Relaxed surfaces of Sc3WN (Pm-3m)

Miller indices refer to the conventional cell with roughly a = 4.4 Å. A slab's termination, or an adsorbate's site, needn't be the most stable one. Unless it was free, the lattice is the bulk crystal's, which may come from another functional.

A (100) slab (3 N, 9 Sc and 3 W atoms, net moment 4.2 μB), relaxed in r2SCAN with the first 5 atoms held:
15
Lattice="4.3825 0 0 0 4.3825 0 0 0 25.8562" pbc="T T F"
W 0 0 11.832
Sc 2.191 2.191 11.832
Sc 2.191 0 14.024
Sc 0 2.191 14.024
N 2.191 2.191 14.024
Sc 2.191 2.191 7.503
W 0 0 7.648
N 2.191 2.191 9.559
Sc 2.191 0 9.746
Sc 0 2.191 9.746
W 0 0 16.237
Sc 2.191 2.191 16.224
Sc 2.191 0 18.277
Sc 0 2.191 18.277
N 2.191 2.191 18.501

A (210) slab (12 N, 36 Sc and 12 W atoms, net moment 1.5 μB), relaxed in r2SCAN with the first 24 atoms held:
60
Lattice="8.7649 0 0 0 9.7995 0 0 0 26.6594" pbc="T T F"
Sc 2.191 2.94 11.37
Sc 6.574 2.94 11.37
W 0 7.84 11.37
W 4.382 7.84 11.37
Sc 0 0.98 12.35
N 2.191 0.98 12.35
Sc 4.382 0.98 12.35
N 6.574 0.98 12.35
Sc 2.191 5.88 12.35
Sc 6.574 5.88 12.35
W 0 3.92 13.33
W 4.382 3.92 13.33
Sc 2.191 8.82 13.33
Sc 6.574 8.82 13.33
Sc 2.191 1.96 14.31
Sc 6.574 1.96 14.31
Sc 0 6.86 14.31
N 2.191 6.86 14.31
Sc 4.382 6.86 14.31
N 6.574 6.86 14.31
W 0 0 15.29
W 4.382 0 15.29
Sc 2.191 4.9 15.29
Sc 6.574 4.9 15.29
W 0.043 2.422 7.27
Sc 2.353 0.865 7.496
N 2.2 8.788 8.287
Sc 8.662 9.03 8.368
Sc 6.375 3.431 8.509
Sc 2.363 3.74 8.489
N 6.582 8.669 8.504
Sc 4.479 8.751 8.517
W 0.158 1.91 9.46
W 4.253 1.917 9.501
Sc 6.685 6.907 9.55
Sc 2.087 6.996 9.514
N 6.571 4.805 10.132
N 2.18 4.938 10.198
Sc 6.531 0.064 10.324
Sc 0.001 4.826 10.383
Sc 2.283 9.763 10.397
Sc 4.382 4.93 10.464
Sc -0.001 2.909 16.195
Sc 4.383 3.014 16.277
Sc 2.148 7.775 16.335
Sc 6.666 7.876 16.263
N 6.562 2.902 16.462
N 2.188 3.034 16.528
Sc 6.47 0.844 17.145
Sc 2.302 0.933 17.11
W 4.541 5.93 17.2
W 8.635 5.923 17.158
Sc 0.097 8.888 18.142
Sc 6.746 4.1 18.171
Sc 1.992 4.409 18.151
N 2.2 8.97 18.155
Sc 4.28 8.609 18.292
N 6.582 8.851 18.373
Sc 6.735 6.975 19.164
W 4.425 5.418 19.389

A (211) slab (12 N, 36 Sc and 12 W atoms, net moment 7.9 μB), relaxed in r2SCAN with the first 20 atoms held:
60
Lattice="9.7995 0 0 1.9599 9.6015 0 0 0 24.7402" pbc="T T F"
Sc 2.94 0.4 11.028
Sc 0.98 2.8 11.028
Sc 8.82 5.201 11.028
Sc 6.86 7.601 11.028
N 0.98 0.8 11.923
Sc 5.88 0.8 11.923
W 3.92 3.201 11.923
Sc 1.96 5.601 11.923
N 6.86 5.601 11.923
W 9.799 8.001 11.923
Sc 8.82 1.2 12.817
Sc 6.86 3.601 12.817
Sc 4.9 6.001 12.817
Sc 2.94 8.401 12.817
Sc 1.96 1.6 13.712
N 6.86 1.6 13.712
W 9.799 4.001 13.712
N 2.94 6.401 13.712
Sc 7.84 6.401 13.712
W 5.88 8.801 13.712
Sc 8.868 1.123 7.626
Sc 6.786 3.636 7.628
Sc 4.948 5.924 7.626
Sc 2.866 8.437 7.628
N 4.836 3.952 8.271
N 10.716 8.753 8.271
W 1.809 1.472 8.418
Sc 9.795 4.006 8.413
W 7.689 6.273 8.418
Sc 5.875 8.807 8.413
Sc 4.838 2.047 9.308
Sc 2.968 4.35 9.3
Sc 10.717 6.848 9.308
Sc 8.847 9.15 9.3
W 7.876 2.437 9.942
W 3.956 7.237 9.942
N 4.919 0.018 10.057
N 0.999 4.818 10.057
Sc 5.837 4.761 10.203
Sc 11.717 9.561 10.203
Sc 4.891 1.917 14.507
Sc 2.979 4.367 14.497
Sc 10.77 6.718 14.507
Sc 8.859 9.168 14.497
N 7.973 4.331 14.666
N 4.053 9.132 14.666
W 0.305 0.06 15.383
W 6.185 4.861 15.383
Sc 7.657 2.219 15.591
N 3.048 2.457 15.606
Sc 3.737 7.02 15.591
N 8.928 7.258 15.606
Sc 1.119 2.867 16.352
Sc 6.999 7.667 16.352
Sc 2.976 0.516 16.5
Sc 8.856 5.316 16.5
W 5.644 0.583 16.917
W 1.724 5.384 16.917
Sc 4.368 3.36 17.048
Sc 10.248 8.161 17.048

A (221) slab (14 N, 42 Sc and 14 W atoms, net moment 7.2 μB), relaxed in r2SCAN with the first 24 atoms held:
70
Lattice="9.7995 0 0 -3.9198 11.7594 0 0 0 25.1258" pbc="T T F"
Sc 6.86 2.287 11.102
W 5.88 5.226 11.102
Sc 4.9 8.166 11.102
W 3.92 11.106 11.102
Sc 4.9 0 11.832
N -0.98 2.94 11.832
Sc 3.92 2.94 11.832
Sc 2.94 5.88 11.832
N -2.94 8.82 11.832
Sc 1.96 8.82 11.832
W 1.96 0.653 12.563
Sc 0.98 3.593 12.563
W 0 6.533 12.563
Sc -0.98 9.473 12.563
Sc 8.82 1.307 13.293
N 2.94 4.246 13.293
Sc 7.84 4.246 13.293
Sc 6.86 7.186 13.293
N 0.98 10.126 13.293
Sc 5.88 10.126 13.293
W 5.88 1.96 14.024
Sc 4.9 4.9 14.024
W 3.92 7.84 14.024
Sc 2.94 10.779 14.024
Sc 1.036 2.336 7.837
Sc -1.711 10.348 7.875
Sc 7.244 5.601 7.96
Sc 5.106 11.495 8.116
W 5.686 8.72 8.338
W 7.883 2.316 8.362
N 1.169 0.342 8.663
Sc 4.656 3.213 8.872
Sc 4.03 6.318 8.908
Sc 5.837 0.326 8.985
Sc 2.982 9.189 8.999
N -1.075 6.169 9.074
N 5.714 4.999 9.256
Sc 0.87 6.862 9.546
Sc 2.89 0.911 9.828
W 2.039 3.887 9.766
W 0.129 9.897 9.788
Sc -2.004 7.707 10.207
N 4.909 1.683 10.319
Sc -0.837 4.472 10.293
N 2.894 7.465 10.261
Sc 0.005 1.587 10.461
Sc -3.024 10.465 10.46
Sc 2.923 2.625 14.71
Sc 1.877 5.554 14.663
Sc 0.954 8.446 14.713
N 4.97 11.431 14.806
Sc -0.031 11.451 14.814
N 6.798 5.52 14.882
Sc 1.145 0.236 15.262
Sc -0.979 6.334 15.291
W -2.071 9.069 15.431
W 0.049 3.357 15.47
N 4.13 8.117 15.868
W 6.048 0.721 16.049
Sc 6.91 3.796 16.123
Sc 5.897 6.865 16.196
Sc 5.122 9.907 16.232
N 2.769 1.057 16.314
N 0.9 6.898 16.27
Sc 8.431 1.187 16.364
W 3.292 4.491 17.009
Sc 2.792 7.089 17.084
Sc 4.373 2.133 17.272
Sc 1.519 2.186 17.477
Sc 0.56 5.187 17.476
